Relaxed point defects in SnNbO4 (Cm)

Each is one defect in a periodic cell, named by the atoms that it adds and removes. Nearby atoms may have rearranged, and its site needn't be the most stable one. Unless it was free, the lattice is the bulk crystal's, which may come from another functional.

One Sn vacancy (Nb12O48Sn11, charge +2), loosely relaxed in r2SCAN:
71
Lattice="6.3296 -5.7474 6.2455 6.3296 5.7474 6.2455 -6.8898 -5.7474 6.2954" pbc="T T T"
O 1.07 -1.887 2.999
Sn -1.137 -1.854 3.199
Nb 1.804 -0.037 3.226
O 3.402 -0.575 3.964
O 1.636 0.428 5.222
O 1.457 -3.788 5.279
O -0.93 -1.954 5.28
O -2.844 -3.752 5.467
O 3.924 1.903 5.509
Sn -0.55 -3.928 5.733
Nb 3.461 0.005 6
O 4.107 -1.98 6.132
Nb -3.068 -5.64 6.206
Nb 3.361 -3.871 6.263
Sn -6.696 -5.786 6.364
O -1.513 -4.96 7.201
O 4.958 0.695 7.427
O -1.903 -2.115 7.538
O 4.815 3.712 7.52
O 2.415 -0.231 7.597
O -4.193 -5.571 7.736
O 4.564 -4.153 7.707
O 1.994 -3.741 7.654
O 5.878 -1.932 9.043
O 1.112 -5.82 9.206
O 7.529 -3.819 9.221
O 0.842 -1.912 9.22
O 7.495 0.042 9.222
Nb 1.452 -7.722 9.275
Nb 8.072 -1.939 9.314
Sn 5.241 -0.013 9.263
Sn -1.351 -1.967 9.427
Nb 1.535 -0.08 9.383
Nb 8.06 1.926 9.418
Nb 1.348 -3.945 9.452
Sn 5.187 -3.789 9.54
O -0.705 -7.838 9.637
O 5.831 1.933 9.746
O 5.862 -5.701 9.782
O -0.67 -3.836 9.813
O 3.23 -7.546 10.049
O 9.915 -1.838 9.995
O 3.364 -0.17 10.036
O 3.167 -3.716 10.208
O 9.842 1.944 10.182
O 5.549 -0.165 11.3
O 1.234 -7.727 11.413
O 7.918 -1.946 11.373
O 1.381 0.076 11.402
O -1.305 -5.833 11.548
O 5.356 -3.614 11.544
O -1.174 -9.682 11.61
O 1.173 -3.928 11.595
O -1.2 -1.913 11.555
Sn -0.764 -7.691 11.674
Sn -0.845 -3.94 11.952
O 3.526 -5.729 12.079
O 9.978 -0.009 12.079
Nb 3.149 -7.633 12.33
Nb 9.808 -1.902 12.263
O 3.456 -1.837 12.346
Nb 3.114 -3.764 12.405
Sn 6.01 -5.623 12.471
Sn 6.127 -1.825 12.597
O 1.826 -7.61 13.825
O 8.605 -2.109 13.803
O 4.378 -3.961 13.856
O 1.815 -3.727 13.959
O 7.277 -3.965 15.356
Sn 4.91 -3.957 15.74
O 5.593 -5.807 15.805

One Sn vacancy (Nb12O48Sn11, charge +4), loosely relaxed in r2SCAN:
71
Lattice="6.3296 -5.7474 6.2455 6.3296 5.7474 6.2455 -6.8898 -5.7474 6.2954" pbc="T T T"
O 1.075 -2.03 2.978
Sn -1.131 -2.006 3.142
Nb 1.713 -0.11 3.321
O 3.328 -0.168 4.154
O 1.516 -3.94 5.187
O -0.933 -2.04 5.245
O 1.262 -0.084 5.39
O -2.807 -3.751 5.622
Sn -0.47 -4.046 5.71
O 5.702 0.038 5.725
O 3.915 1.884 5.667
O 3.949 -1.881 6.014
Nb 3.402 -3.803 6.133
Nb 3.295 0.072 6.268
Nb -3.13 -5.715 6.352
O -1.507 -5.008 7.183
O -1.643 -1.437 7.435
O 1.995 -3.555 7.54
O 4.836 3.668 7.477
O 4.529 -4.137 7.629
O 1.945 0.185 7.693
O 4.447 0.251 7.738
O -4.204 -5.847 7.861
O 5.95 -2.049 9.075
O 7.545 -0.088 9.133
Nb 1.457 -7.602 9.239
O 1.163 -5.673 9.228
O 7.509 -3.958 9.265
Nb 1.434 -3.799 9.322
Nb 8.124 -2.031 9.309
O 0.899 -1.771 9.336
Nb 8.106 1.831 9.329
Sn -1.302 -1.773 9.365
Sn 5.254 -0.201 9.426
Sn 5.206 -3.889 9.457
O -0.782 -7.642 9.573
O -0.671 -3.722 9.563
Nb 1.548 0.053 9.573
O 5.773 -5.823 9.731
O 5.815 1.781 9.736
O 3.232 -7.694 10.017
O 9.969 -1.87 9.953
O 3.233 -3.608 10.129
O 9.885 1.984 10.066
O 3.351 -0.256 10.211
O 7.982 -2.103 11.327
O 1.229 -7.507 11.412
O 5.762 -0.296 11.363
O 1.228 -3.803 11.488
O 5.374 -3.79 11.499
O -1.21 -1.906 11.495
O -1.243 -9.484 11.591
Sn -0.809 -7.538 11.601
Sn -0.821 -3.868 11.602
O 1.426 0.337 11.6
O 3.603 -5.746 11.84
O 10.106 0.016 11.972
Nb 3.085 -7.694 12.237
Nb 9.858 -1.864 12.238
Sn 5.662 -5.784 12.313
Nb 3.13 -3.781 12.289
O 3.573 -1.924 12.461
Sn -0.487 -11.402 12.563
Sn 6.208 -1.988 12.594
O 4.615 -4.329 13.74
O 1.999 -7.909 13.828
O 8.612 -1.849 13.774
O 1.951 -3.89 13.885
O 7.231 -3.773 15.536
Sn 4.982 -3.838 15.648
O 5.658 -5.666 16.085

One Sn vacancy (Nb12O48Sn11, charge -2), loosely relaxed in r2SCAN:
71
Lattice="6.3296 -5.7474 6.2455 6.3296 5.7474 6.2455 -6.8898 -5.7474 6.2954" pbc="T T T"
O 1.163 -1.933 2.951
Nb 1.738 0 3.037
Sn -1.082 -1.901 3.195
O 3.541 0.003 3.783
O 1.634 -3.818 5.089
O 1.506 -0.005 5.089
O -0.942 -1.827 5.218
O -2.813 -3.829 5.751
O 3.505 -1.887 5.814
O 3.493 1.888 5.819
Nb 3.602 -3.826 5.989
Nb 3.37 0 6.112
Sn -0.24 -3.814 6.212
Sn -0.212 -0.002 6.33
O -4.44 -5.753 7.611
O -1.887 -5.745 7.567
O 2.162 -3.794 7.62
O 4.731 -3.689 7.554
O -1.821 -1.955 7.568
O 4.702 0.002 7.556
O 4.732 3.69 7.555
O 2.112 0.001 7.65
O 7.448 0 9.143
O 7.497 -3.817 9.199
Nb 1.481 -7.657 9.347
O 0.913 -5.745 9.282
O 5.893 -5.748 9.253
Nb 1.483 -3.833 9.348
O 0.857 -1.913 9.304
Nb 8.065 -1.907 9.348
Nb 8.062 1.907 9.349
O -0.696 -7.637 9.39
O -0.693 -3.851 9.382
Sn 5.249 -3.848 9.438
Sn 5.24 -0.002 9.444
Sn -1.389 -5.742 9.48
Sn -1.348 -1.92 9.495
Nb 1.412 0.003 9.522
O 5.883 -1.925 9.554
O 5.879 1.921 9.565
O 9.91 -1.739 10.013
O 3.315 -0.005 10.038
O 9.909 1.748 10.012
O 3.302 -7.614 10.06
O 3.303 -3.881 10.061
O 7.964 -1.93 11.334
O 1.323 -7.709 11.426
O 1.322 -3.793 11.426
O 1.37 0.015 11.433
O -1.344 -9.333 11.499
O -1.238 -5.742 11.504
O 5.389 -3.918 11.463
O -1.346 -2.171 11.499
O 5.388 -0.007 11.478
O 3.5 -1.92 12
O 3.381 -5.749 12.101
Nb 9.935 -1.921 12.236
Nb 3.218 -7.671 12.326
Nb 3.217 -3.825 12.328
Nb 3.218 -0.001 12.27
O 9.865 0.001 12.257
Sn 6.097 -1.937 12.461
Sn -0.489 -7.663 12.567
Sn -0.487 -3.837 12.57
O 4.508 -3.789 13.814
O 1.977 -7.725 13.897
O 1.978 -3.781 13.898
O 8.493 -1.95 13.866
O 7.183 -3.83 15.541
Sn 4.981 -3.823 15.74
O 5.583 -5.746 15.751

One Sn vacancy (Nb12O48Sn11, charge -4), loosely relaxed in r2SCAN:
71
Lattice="6.3296 -5.7474 6.2455 6.3296 5.7474 6.2455 -6.8898 -5.7474 6.2954" pbc="T T T"
Sn 0.108 0.013 0.133
O 1.104 -1.931 2.912
Nb 1.823 0.021 3.13
Sn -1.081 -1.945 3.204
O 3.478 0.386 3.788
O 1.539 -3.713 5.095
O 1.658 -0.376 5.131
O -0.992 -2.163 5.256
O -3.217 -3.823 5.832
O 3.822 -1.953 5.753
Nb 3.471 -3.842 6.044
Nb 3.559 -0.001 5.955
O 3.705 1.962 5.954
Sn -0.233 -0.098 6.116
Sn -0.167 -3.924 6.387
O -1.873 -5.589 7.494
O -4.394 -6.012 7.643
O 4.728 -4.028 7.563
O 2.225 -3.623 7.603
O -1.862 -2.059 7.597
O 4.739 -0.108 7.555
O 2.22 0.088 7.576
O 4.695 4.112 7.588
O 1.093 -5.712 9.028
O 7.447 -3.867 9.17
O 0.927 -1.867 9.194
O 5.911 -1.925 9.343
Nb 8.069 -1.923 9.315
O 7.533 -0.009 9.259
O 5.882 1.891 9.276
Nb 8.066 1.942 9.3
Nb 1.404 -7.584 9.396
Nb 1.428 -3.854 9.377
Sn 5.251 -3.838 9.449
Nb 1.508 0.022 9.359
Sn 5.238 -0.016 9.431
Sn -1.35 -1.875 9.501
O -0.614 -7.766 9.923
O 5.836 -5.765 9.853
O -0.586 -3.676 9.933
O 3.318 -3.763 10.049
O 9.875 -1.954 10.033
O 9.878 1.967 9.998
O 3.298 -7.767 10.054
O 3.319 0.008 10.091
O 1.184 -0.004 11.344
O 1.437 -7.251 11.393
O 1.453 -4.134 11.386
O 7.867 -2.07 11.356
O 5.512 0.013 11.44
O -1.421 -9.967 11.504
O -1.371 -5.713 11.549
O 5.389 -3.654 11.496
O -1.42 -1.532 11.521
O 3.702 -5.757 12.08
O 3.327 -1.939 12.054
O 9.502 0.017 12.077
Sn -0.599 -7.548 12.177
Sn -0.549 -3.899 12.172
Nb 3.243 -7.698 12.285
Nb 3.288 -3.837 12.297
Nb 9.793 -1.871 12.316
Nb 3.242 -0.018 12.435
Sn 6.146 -1.892 12.592
O 4.492 -3.701 13.847
O 1.896 -7.64 13.869
O 1.921 -3.896 13.853
O 8.498 -2.037 13.868
O 5.619 -5.743 15.434
O 7.229 -3.834 15.495
Sn 4.993 -3.853 15.752

One Nb vacancy (Nb11O48Sn12, charge +3), loosely relaxed in r2SCAN:
71
Lattice="6.3296 -5.7474 6.2455 6.3296 5.7474 6.2455 -6.8898 -5.7474 6.2954" pbc="T T T"
O 1.154 -1.918 3.123
Sn -1.09 -1.93 3.202
Nb 1.765 -0.009 3.421
O 1.679 -3.832 5.246
O 1.473 -0.012 5.231
O -0.908 -2.063 5.284
O -3.112 -3.889 5.815
Nb 3.611 -3.813 6.084
Sn -0.272 -3.993 6.194
O 4.211 -2.043 6.195
O 4.26 2.061 6.382
O 6.121 -0.047 7.311
O -5.181 -5.77 7.408
O -2.199 -5.82 7.505
O 0.419 0.023 7.549
O 5.121 4.345 7.538
O 5.033 -4.333 7.551
O -1.938 -1.977 7.617
O 2.398 -3.819 7.688
O 3.233 0.014 9.038
O 0.862 -5.756 9.078
Nb 1.359 0.007 9.163
Sn 5.281 -0.025 9.197
O 5.916 1.909 9.223
Sn -1.357 -5.709 9.277
O 7.476 -3.861 9.35
Nb 1.503 -3.839 9.344
O 0.923 -1.958 9.303
O 5.928 -1.94 9.276
Nb 1.506 -7.63 9.363
O -0.672 -3.817 9.362
Sn 5.23 -3.828 9.459
Nb 8.119 -1.961 9.462
Sn -1.329 -1.932 9.513
O 7.725 -0.017 9.492
Nb 8.114 1.924 9.471
O -0.771 -7.623 9.724
O -3.326 -5.721 9.763
O 5.696 -5.75 9.91
O 9.976 2.081 10.134
O 3.273 -7.678 10.171
O 3.271 -3.842 10.17
O 9.986 -2.167 10.158
O -1.101 -5.606 11.224
O 1.167 0.042 11.18
O 5.293 -0.029 11.233
O 1.229 -7.444 11.5
O 1.214 -4.015 11.482
O 5.426 -3.689 11.55
O 8.014 -1.96 11.506
O -1.001 -9.527 11.623
O -0.969 -2.024 11.611
O 10.452 -0.022 11.905
Sn 5.838 -5.754 12.045
O 3.169 -1.866 11.994
Sn -0.727 -7.368 12.104
O 3.737 -5.732 12.185
Nb 9.938 -1.959 12.342
Nb 3.123 -7.732 12.44
Sn -0.635 -4.062 12.383
Nb 3.098 -3.767 12.422
Sn 12.562 -0.007 12.414
Sn 6.084 -1.791 12.459
Nb 2.749 -0.016 12.473
O 1.815 -7.704 13.937
O 1.736 -3.823 13.895
O 4.338 -3.653 13.883
O 8.771 -1.884 13.958
O 7.179 -3.734 15.502
Sn 5 -3.82 15.749
O 5.411 -5.753 16.016

One Nb vacancy (Nb11O48Sn12, charge -1), loosely relaxed in r2SCAN:
71
Lattice="6.3296 -5.7474 6.2455 6.3296 5.7474 6.2455 -6.8898 -5.7474 6.2954" pbc="T T T"
O 1.081 -2.06 2.823
Sn -0.993 -1.888 3.123
O 3.606 -0.116 4.082
O 1.631 -3.698 5.139
O -0.808 -1.981 5.273
O 1.532 0.211 5.556
O -3.163 -3.842 5.885
Nb 3.549 -3.845 5.944
Nb 3.464 0.013 5.992
O 3.875 1.962 5.96
O 3.878 -1.973 6.056
Nb -3.59 -5.711 6.304
Sn -0.132 -3.898 6.285
Sn 6.293 -5.769 6.383
O -5.119 -5.647 7.432
O 5.024 -4.363 7.429
O 5.043 4.361 7.437
O 4.863 0.104 7.532
O 2.411 -3.84 7.646
O -1.88 -2.141 7.566
O -2.281 -5.756 7.714
O 2.331 -0.272 7.768
O 0.852 -5.784 9.061
O 7.389 -3.616 9.06
Nb 1.53 -7.658 9.312
Nb 1.507 -3.895 9.33
Sn 5.31 -3.792 9.337
O 0.851 -2.022 9.288
Nb 8.023 -1.906 9.328
Nb 1.463 -0.041 9.347
O 7.433 0.035 9.258
Nb 8.041 1.969 9.335
Sn -1.34 -1.936 9.443
O 5.765 -1.848 9.386
Sn -1.474 -5.795 9.548
Sn 5.13 0.036 9.511
O 5.792 1.919 9.48
O -0.707 -7.704 9.676
O -0.745 -3.879 9.671
O 5.623 -5.709 9.827
O 3.36 -3.751 10.049
O 9.915 -2.022 9.993
O 9.938 2.033 10.019
O 3.383 -7.707 10.054
O 3.198 0.044 10.264
O 1.412 -7.415 11.322
O 1.417 -4.16 11.347
O 0.991 -0.133 11.319
O -1.305 -9.971 11.447
O 7.937 -2.001 11.373
O 5.459 -3.662 11.484
O -1.348 -1.565 11.453
O 5.598 0.001 11.51
O -1.042 -5.778 11.581
Sn 5.931 -5.689 11.826
O 9.649 -0.002 11.956
O 3.181 -1.868 12.137
O 3.891 -5.733 12.158
Nb 9.862 -1.882 12.167
Nb 3.204 -3.75 12.332
Nb 3.215 -7.683 12.352
Sn -0.419 -7.596 12.49
Sn -0.47 -3.972 12.529
Sn 6.179 -1.817 12.546
O 1.895 -7.402 13.799
O 1.917 -3.996 13.822
O 4.491 -3.648 13.792
O 8.775 -1.973 13.882
O 5.638 -5.779 15.246
O 7.252 -3.824 15.479
Sn 4.992 -3.882 15.671

One Nb vacancy (Nb11O48Sn12, charge -3), loosely relaxed in r2SCAN:
71
Lattice="6.3296 -5.7474 6.2455 6.3296 5.7474 6.2455 -6.8898 -5.7474 6.2954" pbc="T T T"
Sn 0.5 -0.055 0.504
O 1.041 -2.003 2.676
Sn -1.038 -1.866 3.135
O 3.666 -0.041 4.18
O 1.652 -3.8 4.984
O -0.94 -1.896 5.213
O 1.218 0.013 5.585
Nb 3.618 -3.813 5.911
O -2.659 -3.759 5.979
Nb 3.068 0.01 6.033
O 3.24 1.935 6.013
Sn -0.185 -3.827 6.142
O 3.504 -1.927 6.063
Nb -3.15 -5.678 6.205
O -4.453 -5.205 7.436
O 2.195 -3.951 7.542
O 4.794 -3.958 7.48
O -1.604 -1.438 7.477
O 4.596 0.164 7.456
O 4.75 3.875 7.485
O -1.909 -5.873 7.663
O 2.072 -0.273 7.881
O 7.406 0.064 9.024
O 7.323 -3.616 9.083
Nb 8.015 1.996 9.245
O -0.668 -7.682 9.33
Nb 1.525 -7.703 9.287
O 1.069 -5.795 9.323
O -0.724 -3.95 9.279
Nb 1.497 -3.875 9.253
O 0.772 -2.022 9.264
Nb 7.978 -1.887 9.286
Sn 5.263 -3.78 9.378
Sn -1.36 -1.986 9.409
Sn 5.111 0.085 9.389
O 5.72 -1.808 9.515
Sn -1.455 -5.813 9.596
Nb 1.397 -0.084 9.556
O 5.814 1.943 9.605
O 5.473 -5.701 9.807
O 9.956 2.006 9.948
O 3.315 -7.847 10.012
O 3.28 -3.58 9.975
O 9.912 -2 9.952
O 3.236 0.24 10.218
O 7.935 -1.76 11.25
O 1.354 -7.753 11.429
O 1.354 -3.837 11.408
O 5.331 -3.753 11.446
O -1.265 -9.312 11.47
O -0.727 -5.783 11.495
O -1.366 -2.373 11.457
O 1.36 -0.569 11.529
O 5.451 0.036 11.457
O 3.514 -5.726 11.846
O 9.974 -0.012 11.956
Nb 9.915 -1.936 12.148
Sn 5.607 -5.704 12.185
Nb 3.162 -3.743 12.224
O 3.589 -1.909 12.2
Nb 3.174 -7.677 12.28
Sn 6.092 -1.816 12.437
Sn -0.443 -7.611 12.58
Sn -0.445 -3.979 12.599
O 4.807 -4.337 13.701
O 8.497 -1.888 13.814
O 2.116 -7.606 13.856
O 2.19 -3.796 13.854
O 7.208 -3.905 15.585
Sn 5.012 -3.887 15.662
O 5.6 -5.808 16.033

One Nb vacancy (Nb11O48Sn12, charge -5), loosely relaxed in r2SCAN:
71
Lattice="6.3296 -5.7474 6.2455 6.3296 5.7474 6.2455 -6.8898 -5.7474 6.2954" pbc="T T T"
O 1.05 -2.039 2.836
Sn -1.013 -1.887 3.219
O 3.72 -0.034 3.853
O 1.584 -3.776 5.124
O 1.649 0.058 5.217
O -0.957 -2.096 5.266
O -2.958 -3.829 5.813
Nb 3.399 0.006 5.755
O 3.782 -1.937 5.93
O 3.813 1.939 5.91
Nb 3.529 -3.847 6.028
Sn -0.257 -3.913 6.261
Sn 6.334 -1.829 6.298
Sn 6.315 1.814 6.308
Sn -6.624 -5.751 6.54
O 4.88 0.015 7.429
O -4.502 -5.712 7.49
O -1.818 -5.753 7.558
O 4.732 -4.03 7.574
O 2.219 -3.797 7.615
O -1.877 -1.986 7.6
O 2.271 -0.04 7.645
O 4.735 4.03 7.574
O 7.374 -3.697 9.079
O 0.928 -5.753 9.189
O 0.85 -1.935 9.221
O 7.438 0.004 9.217
Nb 8.002 -1.962 9.34
Nb 1.447 -0.005 9.281
Nb 8.004 1.97 9.34
Nb 1.493 -7.679 9.369
Nb 1.486 -3.822 9.376
O 5.788 -1.888 9.43
Sn 5.163 0.004 9.385
O 5.793 1.896 9.436
O -0.689 -7.678 9.528
Sn -1.336 -5.756 9.471
Sn 5.313 -3.852 9.462
O -0.702 -3.83 9.532
Sn -1.38 -1.916 9.51
O 3.31 -7.718 10.046
O 5.563 -5.743 10.013
O 3.306 -3.765 10.047
O 9.893 -2.012 10.035
O 9.894 2.012 10.039
O 3.248 0.012 10.059
O 1.219 -0.027 11.311
O 1.324 -7.648 11.392
O 1.322 -3.865 11.394
O 7.916 -1.965 11.369
O 5.486 0 11.413
O -1.268 -9.645 11.538
O -0.941 -5.754 11.492
O 5.366 -3.641 11.511
O -1.272 -1.844 11.538
O 9.814 0 11.947
O 3.503 -5.745 12.018
O 3.36 -1.911 12.068
Sn 6.042 -5.735 12.238
Nb 3.211 -7.671 12.344
Nb 3.207 -3.813 12.342
Nb 9.863 -1.892 12.269
Nb 3.06 0.009 12.433
Sn 6.073 -1.826 12.51
O 4.454 -3.76 13.844
O 1.923 -7.529 13.86
O 1.925 -3.957 13.864
O 8.556 -1.972 13.856
O 7.194 -3.826 15.463
O 5.568 -5.748 15.612
Sn 4.948 -3.835 15.754

One Nb vacancy (Nb11O48Sn12, charge -2, atomic moments summing to 0.8 μB), loosely relaxed in r2SCAN:
71
Lattice="6.3296 -5.7474 6.2455 6.3296 5.7474 6.2455 -6.8898 -5.7474 6.2954" pbc="T T T"
O 1.099 -2.04 2.874
Sn -0.968 -1.856 3.175
O 3.677 -0.156 4.013
O 1.621 -3.707 5.156
O -0.898 -2.074 5.285
O 1.648 0.298 5.412
O -3.185 -3.857 5.877
Nb 3.464 0.026 5.908
O 3.943 1.975 5.901
Nb 3.537 -3.837 5.979
O 3.872 -1.968 6.041
Nb -3.591 -5.714 6.294
Sn -0.161 -3.909 6.284
Sn 6.296 -5.765 6.384
O -5.116 -5.662 7.433
O 5.035 -4.375 7.474
O 4.862 0.125 7.504
O 5.061 4.375 7.476
O -1.891 -2.118 7.574
O -2.25 -5.761 7.688
O 2.414 -3.832 7.654
O 2.297 -0.259 7.713
O 0.852 -5.789 9.065
O 7.404 -3.634 9.091
Nb 1.523 -7.681 9.31
Nb 1.497 -3.885 9.346
O 0.846 -2.014 9.27
O 5.773 -1.859 9.334
Nb 8.027 -1.909 9.307
Nb 1.46 -0.046 9.317
O 7.432 0.033 9.269
Nb 8.042 1.972 9.332
Sn 5.336 -3.824 9.396
O 5.802 1.926 9.434
Sn -1.408 -5.802 9.511
Sn -1.356 -1.935 9.456
Sn 5.141 0.033 9.476
O -0.744 -3.869 9.646
O -0.699 -7.724 9.663
O 3.374 -7.71 10.032
O 5.645 -5.709 9.997
O 3.354 -3.754 10.045
O 9.908 -2.003 9.999
O 9.929 2.027 10.039
O 3.197 0.03 10.218
O 1.403 -7.488 11.307
O 1.391 -4.099 11.34
O 0.992 -0.099 11.308
O 7.936 -1.997 11.38
O -1.308 -9.946 11.477
O 5.404 -3.587 11.505
O -1.345 -1.572 11.475
O 5.577 -0.006 11.483
O -0.972 -5.78 11.551
O 9.673 0.001 11.959
O 3.727 -5.736 12.096
Sn 5.998 -5.674 12.05
O 3.139 -1.868 12.136
Nb 9.853 -1.879 12.184
Nb 3.245 -7.67 12.316
Nb 3.211 -3.764 12.313
Sn -0.421 -7.597 12.497
Sn 6.17 -1.806 12.54
Sn -0.514 -3.985 12.569
O 1.887 -7.421 13.801
O 1.911 -3.989 13.838
O 4.473 -3.673 13.804
O 8.788 -2.002 13.873
O 5.616 -5.779 15.343
O 7.248 -3.835 15.443
Sn 4.97 -3.887 15.689

One O vacancy (Nb12O47Sn12, charge +2), loosely relaxed in r2SCAN:
71
Lattice="6.3296 -5.7474 6.2455 6.3296 5.7474 6.2455 -6.8898 -5.7474 6.2954" pbc="T T T"
O 1.099 -1.902 2.94
Nb 1.678 0.001 2.906
Sn -1.121 -1.914 3.199
O 3.117 0.007 4.131
O 1.552 -3.684 5.13
O -1.096 -2.12 5.237
Nb 3.474 -3.855 6.004
O -3.109 -3.818 5.977
O 3.703 -1.923 5.985
O 3.721 1.921 5.991
Sn -0.174 -3.762 6.35
Nb 3.583 -0.002 6.295
Sn 6.293 -5.749 6.433
O 4.769 -4.119 7.533
O -1.847 -1.665 7.538
O 4.759 4.131 7.537
O -1.828 -5.726 7.628
O 2.225 -3.846 7.624
O 2.197 -0.002 7.602
O 4.956 -0.01 7.583
O -4.259 -5.761 7.671
O 0.755 -5.746 9.171
O 7.427 -3.84 9.171
Nb 1.419 -7.655 9.323
Nb 1.423 -3.838 9.319
O 0.873 -1.92 9.273
Nb 8.059 -1.937 9.329
O 7.52 0.003 9.337
O 5.896 1.924 9.345
Nb 8.061 1.942 9.327
Sn 5.21 -3.829 9.443
O 5.894 -1.914 9.381
Sn -1.42 -5.748 9.526
Sn -1.403 -1.876 9.463
Nb 1.457 -0.001 9.48
Sn 5.322 0.007 9.534
O -0.799 -7.707 9.638
O 5.902 -5.746 9.735
O -0.802 -3.789 9.687
O 3.243 -7.742 10.036
O 3.247 -3.734 10.035
O 9.879 -2.03 10.034
O 9.88 2.024 10.034
O 3.355 0.004 10.071
O 1.319 -7.476 11.373
O 1.332 -4.021 11.37
O 7.887 -2.069 11.375
O 1.348 -0.017 11.419
O -1.344 -9.83 11.506
O -1.307 -5.763 11.514
O 5.245 -3.651 11.484
O -1.35 -1.655 11.506
O 5.366 0.026 11.574
O 3.603 -5.746 11.939
O 9.655 -0.001 11.993
Nb 3.162 -7.668 12.234
Nb 3.168 -3.823 12.232
O 3.27 -1.926 12.222
Nb 9.804 -1.895 12.251
Nb 3.302 0.004 12.278
Sn -0.521 -3.799 12.436
Sn -0.519 -7.703 12.462
Sn 5.727 -5.745 12.622
Sn 6.151 -1.983 12.582
O 4.49 -4.091 13.782
O 1.877 -7.618 13.868
O 1.88 -3.858 13.867
O 8.539 -1.92 13.867
O 7.208 -3.832 15.53
O 5.682 -5.749 15.579
Sn 4.927 -3.875 15.708

One O vacancy (Nb12O47Sn12, charge +4), loosely relaxed in r2SCAN:
71
Lattice="6.3296 -5.7474 6.2455 6.3296 5.7474 6.2455 -6.8898 -5.7474 6.2954" pbc="T T T"
O 1.152 -1.9 3.004
Sn -1.065 -1.953 3.153
Nb 1.637 -0.036 3.536
O 3.522 -0.165 3.766
O 1.708 -3.586 5.209
O -1.002 -1.788 5.23
O 1.505 -0.05 5.344
O 3.505 1.893 5.662
O -2.845 -3.814 5.841
O 3.869 -1.875 5.905
Nb 3.591 -3.819 6.076
Sn -0.231 -3.663 6.129
Nb 3.579 0.047 6.115
Sn 6.315 1.92 6.279
O -1.836 -1.712 7.518
O 5.109 0.5 7.479
O 5.108 3.294 7.46
O -2.328 -5.821 7.622
O 2.26 -3.938 7.611
O 4.823 -3.846 7.572
O 2.445 -0.014 7.675
O 0.805 -5.786 9.111
O 7.712 -3.918 9.248
O -0.744 -3.839 9.192
O 0.893 -1.892 9.196
Nb 1.455 -7.653 9.256
Nb 1.407 -3.854 9.278
O 6.002 -1.975 9.252
Nb 8.156 -1.988 9.279
O 7.564 0.004 9.333
Sn -1.421 -5.737 9.412
Sn -1.345 -1.926 9.427
Nb 1.508 0.01 9.36
Sn 5.392 -0.044 9.405
O 5.823 -5.712 9.469
Sn 5.123 -3.803 9.523
Nb 8.103 1.903 9.476
O -0.779 -7.65 9.616
O 3.427 -0.095 9.946
O 5.94 1.874 9.896
O 3.316 -7.698 9.994
O 9.943 -1.831 10.006
O 9.912 1.829 10.047
O 3.166 -3.746 10.13
O 1.364 -7.656 11.263
O 1.093 -4.007 11.331
O 1.488 0.199 11.343
O 7.968 -1.912 11.392
O -1.19 -9.574 11.524
O -1.288 -5.467 11.462
O 5.271 -3.628 11.544
O -1.209 -2.168 11.476
O 5.32 -0.381 11.495
O 3.446 -5.693 12.044
Nb 3.417 -0.03 12.074
O 10.318 -0.04 12.12
Nb 3.209 -7.649 12.182
O 2.896 -1.917 12.225
Nb 9.855 -1.935 12.226
Nb 2.907 -3.782 12.334
Sn -0.465 -7.648 12.42
Sn -0.505 0.04 12.452
Sn 6.255 -2.03 12.581
Sn 5.671 -5.697 12.739
O 1.218 -3.81 13.739
O 1.876 -7.69 13.801
O 4.064 -3.891 13.911
O 8.83 -1.801 13.859
O 7.171 -3.83 15.331
Sn 4.973 -3.84 15.706
O 5.635 -5.76 15.928

One interstitial Sn atom (Nb12O48Sn13, charge +2), loosely relaxed in r2SCAN:
73
Lattice="6.3296 -5.7474 6.2455 6.3296 5.7474 6.2455 -6.8898 -5.7474 6.2954" pbc="T T T"
O 1.151 -1.931 2.937
Nb 1.778 -0.024 3.059
Sn -1.064 -1.922 3.197
O 3.568 0.02 3.801
O 1.645 -3.84 5.114
O 1.551 -0.06 5.131
O -0.969 -1.924 5.24
O 3.818 -1.868 5.794
O 3.65 1.914 5.826
O -3.148 -3.834 5.99
Nb 3.532 -3.832 5.969
Nb 3.326 0.047 6.042
Sn -0.136 -3.836 6.283
Sn 5.949 -1.576 6.415
Sn 5.941 5.41 6.423
O 4.763 -3.848 7.529
O 4.753 -0.098 7.523
O 4.75 3.934 7.525
O -4.373 -5.768 7.635
O -1.811 -5.807 7.551
O 2.208 -3.819 7.582
O -1.811 -1.855 7.551
O 2.166 0.087 7.621
O 7.532 -3.836 9.197
O 7.479 0.006 9.186
O 0.918 -5.751 9.251
Nb 1.499 -3.828 9.348
O 0.913 -1.908 9.256
Nb 8.106 -1.899 9.303
Nb 8.071 1.912 9.298
Nb 1.445 -7.653 9.43
O 5.918 -5.751 9.405
O -0.681 -3.83 9.375
Sn 5.26 -3.837 9.448
O 5.916 -1.924 9.397
Nb 1.443 -0.004 9.432
Sn 5.265 -0.006 9.442
O -0.719 -7.636 9.525
Sn -1.369 -5.725 9.467
Sn -1.368 -1.934 9.467
O 5.887 1.911 9.498
O 3.33 -7.684 10.039
O 9.897 -1.945 10.045
O 3.329 0.018 10.038
O 9.882 1.921 10.005
O 3.31 -3.833 10.057
O 1.396 -7.715 11.407
O 1.313 -3.831 11.395
O 7.88 -1.861 11.375
O 1.396 0.05 11.408
O -1.357 -9.576 11.491
O -1.256 -5.59 11.494
O 5.396 -3.833 11.477
O -1.262 -2.072 11.495
O 5.359 -0.005 11.485
O 3.434 -5.724 12.047
O 10.145 -0.05 12.031
O 3.425 -1.945 12.052
Nb 3.363 -7.612 12.238
Nb 3.364 -0.058 12.236
Nb 3.202 -3.836 12.3
Nb 9.657 -1.966 12.283
Sn 0.882 -9.584 12.647
Sn 6.082 -5.694 12.588
Sn -0.472 -3.831 12.563
Sn 6.084 -1.979 12.59
O 4.516 -3.83 13.797
O 1.957 -7.647 13.879
O 1.963 -3.846 13.871
O 8.498 -2.008 13.866
O 7.168 -3.83 15.564
Sn 4.954 -3.828 15.722
O 5.608 -5.768 15.771
